Relaxed point defects in Sr2IrTaO6 (P63/mmc)

Each is one defect in a periodic cell, named by the atoms that it adds and removes. Nearby atoms may have rearranged, and its site needn't be the most stable one. Unless it was free, the lattice is the bulk crystal's, which may come from another functional.

Na in place of one Sr atom (Ir12NaO72Sr23Ta12, charge +1), loosely relaxed in r2SCAN:
120
Lattice="8.4187 4.8606 0 0 9.7211 0 0 0 19.2473" pbc="T T T"
O 1.385 2.428 0.167
O 1.436 7.301 0.229
O 4.193 7.299 0.179
O 7.05 7.283 0.201
O 4.239 12.161 0.221
O 6.995 12.16 0.191
Ta 5.611 6.202 1.168
Ta 2.796 11.063 1.169
Ta 8.412 11.064 1.18
O 4.212 5.188 2.049
O 1.403 10.044 2.047
O 1.373 5.18 2.073
O 6.986 5.177 2.065
O 4.176 10.038 2.062
O 7.017 10.045 2.056
O 2.782 2.704 2.571
O 5.603 7.568 2.567
Sr 2.802 7.875 2.638
Sr 8.414 7.871 2.632
O 8.399 12.423 2.582
Sr 5.606 12.737 2.642
Ir 2.804 4.592 3.43
Ir 5.606 9.453 3.428
Ir 8.415 14.312 3.426
O 0 1.451 4.546
O 2.808 6.312 4.546
O 5.604 11.171 4.547
Sr 2.819 1.636 4.891
O 4.115 4.079 4.93
Sr 0.022 6.491 4.892
Sr 5.631 6.494 4.888
O 1.3 8.938 4.934
O 4.32 8.943 4.948
O 6.914 8.937 4.931
O 1.523 4.079 4.952
O 7.133 13.805 4.95
Ir 0.015 0.21 6.183
Ir 2.827 5.068 6.179
Ir 5.625 9.927 6.178
Sr 0.007 3.468 6.921
Sr 5.626 3.458 6.914
Sr 2.813 8.323 6.914
O 1.438 1.277 7.213
O 1.413 6.118 7.242
O 4.248 6.14 7.208
O 7.027 6.133 7.243
O 4.218 10.99 7.24
O 7.058 10.98 7.207
O 0.018 8.479 7.649
O 2.831 3.628 7.655
O 5.636 8.488 7.656
Ta 2.82 1.871 8.462
Ta 0.013 6.722 8.463
Ta 5.626 6.731 8.462
O 0.007 4.841 9.29
O 5.616 4.836 9.26
O 2.81 9.697 9.263
Sr 0.011 0.278 9.617
Sr 2.812 5.137 9.629
Sr 5.625 9.994 9.631
O 1.424 2.439 9.801
O 4.194 2.436 9.82
O 1.39 7.303 9.809
O 4.227 7.299 9.799
O 7.002 7.3 9.82
O 7.027 12.157 9.784
Ta 0.01 3.505 10.842
Ta 5.625 3.516 10.804
Ta 2.813 8.379 10.806
O 1.422 4.518 11.696
O 4.254 4.539 11.696
O 7.015 4.532 11.677
O 1.434 9.402 11.692
O 4.195 9.397 11.69
O 7.033 9.385 11.705
O 0.015 2.115 12.186
O 2.806 7.006 12.189
O 5.637 11.862 12.187
Sr 2.765 1.845 12.347
Sr 0.011 6.609 12.382
Sr 5.669 6.692 12.352
Ir 0.005 0.241 13.049
Ir 2.841 5.129 13.057
Ir 5.597 9.986 13.056
O 2.901 3.431 14.194
O 5.566 8.288 14.196
O 8.417 13.108 14.185
O 7.11 5.597 14.533
O 1.56 5.687 14.544
Na 8.344 7.918 14.495
Sr 2.796 8.1 14.51
O 4.286 10.51 14.547
Sr 5.594 12.945 14.513
O 4.121 5.656 14.567
O 1.293 10.451 14.556
O 6.857 10.53 14.564
Ir 2.812 4.677 15.805
Ir 5.578 9.531 15.808
Ir 8.401 14.36 15.799
Sr 0.001 6.181 16.465
Sr 5.654 6.299 16.492
Sr 2.75 11.167 16.482
O 4.165 8.451 16.828
O 6.979 13.305 16.832
O 1.385 3.644 16.858
O 4.191 3.598 16.877
O 1.376 8.452 16.878
O 6.976 8.502 16.91
O 8.393 6.112 17.25
O 2.767 6.11 17.279
O 5.576 10.966 17.28
Ta 8.41 7.872 18.043
Ta 2.789 7.859 18.076
Ta 5.603 12.715 18.076
O 0.003 4.895 18.9
O 5.617 4.896 18.878
O 2.804 9.758 18.877
Sr 2.794 4.582 19.235
Sr 5.616 9.44 19.236
Sr 8.413 14.315 19.222

Na in place of one Sr atom (Ir12NaO72Sr23Ta12, charge -1), loosely relaxed in r2SCAN:
120
Lattice="8.4187 4.8606 0 0 9.7211 0 0 0 19.2473" pbc="T T T"
O 1.382 2.461 0.354
O 4.186 7.324 0.38
O 6.992 12.186 0.379
Ta 0.21 6.338 1.155
Ta 5.822 6.338 1.153
Ta 3.011 11.201 1.152
O 7.326 5.424 1.95
O 4.519 10.285 1.942
O 1.715 5.427 1.952
O 3.205 2.957 2.411
O 4.599 5.424 2.363
O 0.393 7.813 2.42
O 6.015 7.813 2.412
O 1.793 10.281 2.36
O 7.408 10.277 2.359
Sr 0.188 3.124 2.722
Sr 2.989 7.985 2.727
Sr 5.798 12.85 2.729
Ir 2.979 4.737 3.436
Ir 0.171 9.595 3.435
Ir 5.786 9.594 3.426
O 1.48 4.1 4.695
O 7.087 4.107 4.69
O 2.765 6.377 4.654
O 8.384 6.376 4.659
Sr 5.613 6.472 4.723
O 4.286 8.966 4.686
O 5.576 11.233 4.651
Sr 2.811 11.327 4.718
Sr 8.417 11.334 4.723
O 4.072 4.15 5.074
O 1.258 9.002 5.074
O 6.874 9.005 5.067
Ir 2.575 5.011 6.188
Ir 8.183 5.006 6.19
Ir 5.379 9.869 6.189
Sr 5.425 3.372 6.977
O 0.923 5.947 7.031
O 6.546 5.966 7.033
Sr 2.613 8.226 6.979
Sr 8.241 8.224 6.957
O 3.737 10.816 7.022
O 0.986 1.1 7.551
O 2.389 3.493 7.573
O 3.789 5.973 7.561
O 5.183 8.356 7.581
O 6.591 10.828 7.559
O 7.99 13.21 7.582
Ta 2.569 1.773 8.436
Ta 5.376 6.641 8.45
Ta 8.176 11.487 8.45
O 5.611 4.825 9.376
O 1.442 7.301 9.401
O 7.034 7.314 9.429
O 2.807 9.69 9.379
O 8.399 9.695 9.401
O 4.245 12.156 9.408
Sr 2.56 5.007 9.637
Sr 8.181 5.025 9.637
Sr 5.388 9.865 9.652
O 1.449 2.416 9.968
O 4.26 7.28 9.996
O 7.062 12.131 9.994
Ta 5.412 3.372 10.783
Ta 2.605 8.235 10.782
Ta 8.227 8.229 10.823
O 3.893 4.241 11.565
O 1.087 9.107 11.564
O 6.702 9.107 11.61
O 1.072 4.3 11.936
O 6.619 4.304 11.979
O 2.436 6.744 12.008
O 8.084 6.691 11.968
O 3.803 9.174 11.985
O 5.235 11.604 12.015
Sr 2.578 1.767 12.398
Sr 5.525 6.632 12.438
Sr 8.255 11.362 12.439
Ir 8.259 4.947 13.048
Ir 2.667 4.981 13.048
Ir 5.421 9.847 13.073
Sr 5.596 3.248 14.336
O 2.859 3.357 14.296
O 4.175 5.594 14.312
Sr 2.795 8.125 14.334
O 0.024 8.181 14.298
O 5.542 8.222 14.328
O 1.35 10.415 14.308
O 6.897 10.513 14.34
Na 0.162 3.125 14.535
O 7.158 5.537 14.665
O 1.615 5.653 14.665
O 4.343 10.475 14.697
Ir 3.054 4.731 15.809
Ir 0.231 9.563 15.807
Ir 5.826 9.592 15.825
Sr 0.142 6.328 16.458
Sr 5.804 6.421 16.462
Sr 2.965 11.244 16.538
O 4.66 3.73 16.666
O 1.866 8.615 16.668
O 7.454 8.625 16.669
O 0.436 1.373 17.188
O 1.817 3.783 17.17
O 3.257 6.235 17.206
O 4.629 8.627 17.197
O 6.069 11.094 17.218
O 7.432 13.491 17.181
Ta 0.231 3.098 18.027
Ta 3.05 7.945 18.059
Ta 5.862 12.812 18.058
O 0.009 4.888 19.021
O 5.609 4.884 19.023
O 2.803 9.753 19.015
O 1.41 7.281 19.087
O 7.021 7.269 19.074
O 4.208 12.134 19.071
Sr 3.042 4.701 19.238
Sr 0.239 9.57 19.234
Sr 5.86 9.561 19.24
